Relaxed surfaces of MgCrO4 (Cmcm)

Miller indices refer to the conventional cell with roughly a = 5.5 Å, b = 8.3 Å, c = 6.3 Å. A slab's termination, or an adsorbate's site, needn't be the most stable one. Unless it was free, the lattice is the bulk crystal's, which may come from another functional.

A (112) slab (8 Cr, 8 Mg and 32 O atoms), relaxed in r2SCAN+rVV10:
48
Lattice="4.9522 0 0 -1.1101 11.0846 0 0 0 23.8013" pbc="T T F"
O 0.044 1.512 6.863
O 3.234 3.665 7.021
O 3.592 6.608 7.309
O -0.369 9.14 7.437
Cr 4.507 2.886 7.667
O 0.733 3.999 7.829
Mg -1.008 10.95 7.949
Mg 2.237 5.233 7.955
Cr -0.508 7.676 8.189
O 1.001 7.012 8.547
O 2.136 10.515 8.71
O 4.083 2.341 9.144
O 3.638 7.938 9.563
O 0.91 0.141 9.815
O 2.569 5.261 9.99
Cr 1.356 10.661 10.121
O 1.675 2.784 10.438
Mg 1.909 7.197 10.398
Mg -0.036 1.783 10.853
O 1.33 9.2 10.924
O 3.215 0.61 11.091
Cr 2.483 3.997 11.104
O 0.235 6.435 11.381
O 4.004 3.499 11.593
O 2.87 7.393 12.208
O 1.687 4.457 12.42
Cr -0.562 6.895 12.697
O 3.658 10.282 12.71
O 0.591 1.692 12.877
Mg 1.957 9.109 12.948
Mg 0.012 3.695 13.403
O 0.246 8.108 13.363
Cr 0.565 0.231 13.68
O 4.305 5.631 13.811
O 1.011 10.75 13.986
O 3.235 2.954 14.239
O 2.79 8.551 14.657
O 4.737 0.377 15.092
O 0.92 3.88 15.254
Cr 2.429 3.216 15.612
Mg -0.316 5.659 15.846
Mg 1.819 11.027 15.852
O 1.189 6.892 15.972
Cr 2.366 8.006 16.134
O 2.29 1.751 16.364
O 3.281 4.283 16.493
O 3.639 7.226 16.78
O 1.877 9.38 16.939

A (112) slab (8 Cr, 8 Mg and 32 O atoms), relaxed in r2SCAN+rVV10:
48
Lattice="4.9522 0 0 -1.1101 11.0846 0 0 0 25.5511" pbc="T T F"
O 3.863 10.305 6.955
O 2.915 0.201 8.261
O 3.531 3.162 8.327
O -0.486 5.699 8.406
Cr 3.334 10.716 8.377
Mg 2.053 1.875 8.945
O 0.378 0.843 9.024
Mg 3.779 7.387 9.145
Cr 4.377 4.244 9.189
O 3.416 9.312 9.405
O 0.959 3.643 9.539
O 1.985 6.746 9.698
O 3.604 4.506 10.584
O 2.527 1.853 10.928
O -0.238 7.548 10.92
O 0.623 10.387 11.073
Cr 1.337 7.044 11.153
Mg 1.898 3.752 11.427
Mg 3.827 9.378 11.419
Cr 2.494 0.469 11.871
O 2.154 8.211 11.882
O 1.369 5.664 12.083
O 2.942 11.049 12.221
O 0.205 2.977 12.313
O 1.716 0.782 13.238
O 2.821 3.795 13.33
O -0.558 9.18 13.468
Cr 4.379 3.29 13.68
O 3.609 6.633 13.669
Mg 0.023 0.007 14.124
Mg 1.936 5.466 14.132
Cr -0.526 7.8 14.398
O 0.188 4.457 14.478
O 4.346 1.906 14.623
O 1.049 7.296 14.631
O 2.159 10.338 14.967
O 3.779 8.098 15.853
O 0.962 0.116 16.012
O 2.348 5.532 16.146
Mg 1.984 7.457 16.406
Cr 1.386 10.6 16.362
O 1.543 2.916 16.527
Mg -0.132 1.885 16.606
O 1.297 9.144 17.145
O 3.342 0.597 17.224
Cr 2.429 4.128 17.174
O 3.959 3.558 17.29
O 1.901 4.538 18.596

A (011) slab (10 Cr, 10 Mg and 40 O atoms), relaxed in r2SCAN+rVV10:
60
Lattice="5.4792 0 0 0 10.3735 0 0 0 26.58" pbc="T T F"
O 2.74 8.03 6.987
O 2.74 3.07 7.181
O 1.412 5.452 7.222
O 4.067 5.452 7.222
Cr 2.74 4.645 7.72
Mg 0 6.382 8.27
Mg 2.74 1.583 8.409
Cr 2.74 8.392 8.506
O 2.74 10.033 8.646
O 1.337 7.745 9.202
O 4.142 7.745 9.202
O 2.74 4.639 9.349
O 1.375 2.196 9.731
O 4.104 2.196 9.731
O 0 10.29 9.735
O 0 5.003 9.763
Cr 0 1.424 10.282
Mg 0 8.465 10.666
Mg 2.74 3.327 10.857
Cr 0 5.149 11.356
O 0 6.709 11.739
O 0 1.461 11.883
O 1.373 4.407 11.966
O 4.106 4.407 11.966
O 1.356 9.258 12.102
O 4.123 9.258 12.102
O 2.74 6.967 12.199
O 2.74 1.825 12.294
Cr 2.74 8.5 12.676
Mg 0 0 13.29
Mg 2.74 5.187 13.29
Cr 2.74 1.873 13.904
O 2.74 8.549 14.286
O 2.74 3.406 14.381
O 1.356 1.116 14.477
O 4.123 1.116 14.477
O 1.373 5.966 14.614
O 4.106 5.966 14.614
O 0 8.912 14.697
O 0 3.664 14.841
Cr 0 5.224 15.224
Mg 2.74 7.046 15.723
Mg 0 1.908 15.914
Cr 0 8.95 16.298
O 0 0.083 16.845
O 0 5.371 16.817
O 1.375 8.177 16.849
O 4.104 8.177 16.849
O 2.74 5.734 17.231
O 1.337 2.629 17.377
O 4.142 2.629 17.377
O 2.74 0.34 17.934
Cr 2.74 1.982 18.074
Mg 2.74 8.791 18.171
Mg 0 3.992 18.31
Cr 2.74 5.728 18.86
O 1.412 4.921 19.358
O 4.067 4.921 19.358
O 2.74 7.304 19.399
O 2.74 2.344 19.593

A (111) slab (12 Cr, 12 Mg and 48 O atoms), relaxed in r2SCAN+rVV10:
72
Lattice="8.0035 0 0 -2.3774 9.6149 0 0 0 25.4012" pbc="T T F"
O 3.585 8.413 7.139
O 4.871 3.6 7.226
O 7.148 1.842 8.034
Mg 4.899 9.563 8.046
O 2.436 4.064 8.101
O 5.79 6.577 8.171
O 1.156 8.833 8.156
Cr 3.95 3.549 8.497
Cr 2.645 8.312 8.473
O -1.494 8.998 8.933
O 3.929 1.93 9.105
O -0.325 4.2 9.098
Mg 1.303 5.312 9.148
O 2.704 6.771 9.09
Mg 2.45 0.615 9.249
Cr -0.325 2.613 9.379
Cr -1.52 7.317 9.362
O 3.408 9.341 9.523
O -0.005 6.812 9.579
O 1.173 2.105 9.71
O 4.557 4.527 9.66
Mg 4.937 1.26 10.747
O 6.73 2.246 10.715
Mg 3.806 5.98 10.794
O 5.583 7.083 10.758
O 1.993 4.971 11.014
O 3.201 0.122 11.052
O 2.926 7.565 11.826
O 4.073 2.77 11.866
O 0.702 0.397 11.952
O -0.495 5.239 11.965
Cr 0.997 4.782 12.348
Cr -0.189 9.577 12.385
O 5.832 0.48 12.494
O 4.653 5.293 12.567
Mg 7.407 1.832 12.674
Mg 6.222 6.639 12.727
O 0.973 3.178 12.834
O -0.207 7.991 12.907
Cr 3.437 8.509 13.016
Cr 4.628 3.689 13.054
O 6.121 3.233 13.436
O 4.924 8.074 13.449
O 1.553 5.701 13.535
O 2.7 0.906 13.575
O 2.424 8.349 14.349
O 3.632 3.501 14.387
O 0.043 1.388 14.643
Mg 1.819 2.492 14.608
O -1.105 6.225 14.686
Mg 0.689 7.211 14.655
O 1.069 3.944 15.741
O 4.453 6.366 15.691
O 5.63 1.66 15.822
O -0.16 8.745 15.878
Cr 7.145 1.154 16.039
Cr 5.951 5.858 16.022
Mg 3.176 7.857 16.152
O 2.921 1.7 16.311
Mg 4.322 3.159 16.254
O 5.951 4.271 16.303
O 1.696 6.541 16.296
O 4.742 9.088 16.468
Cr 2.98 0.159 16.928
Cr 1.676 4.922 16.904
O -0.165 1.894 17.23
O 2.092 9.254 17.245
O 3.19 4.407 17.3
O -1.522 6.629 17.367
Mg -1.651 8.523 17.355
O 0.754 4.872 18.175
O 2.04 0.058 18.262

A (010) slab (6 Cr, 6 Mg and 24 O atoms), relaxed in r2SCAN+rVV10:
36
Lattice="5.4792 0 0 0 6.2874 0 0 0 26.7244" pbc="T T F"
O 0 0.273 7.159
O 0 2.87 7.159
Cr 0 1.572 8.052
O 1.434 1.572 9.016
O 4.045 1.572 9.016
Mg 2.74 0.052 9.341
Mg 2.74 3.091 9.341
O 1.406 4.716 9.403
O 4.073 4.716 9.403
Cr 0 4.716 10.336
O 0 3.414 11.279
O 0 6.017 11.279
O 2.74 0.252 11.366
O 2.74 2.892 11.366
Cr 2.74 1.572 12.277
O 1.35 1.572 13.213
O 4.129 1.572 13.213
Mg 0 0 13.362
Mg 0 3.144 13.362
O 1.35 4.716 13.512
O 4.129 4.716 13.512
Cr 2.74 4.716 14.447
O 0 0.27 15.446
O 0 2.873 15.446
O 2.74 3.396 15.359
O 2.74 6.035 15.359
Cr 0 1.572 16.388
O 1.406 1.572 17.321
O 4.073 1.572 17.321
Mg 2.74 3.196 17.383
Mg 2.74 6.235 17.383
O 1.434 4.716 17.709
O 4.045 4.716 17.709
Cr 0 4.716 18.673
O 0 3.417 19.565
O 0 6.014 19.565
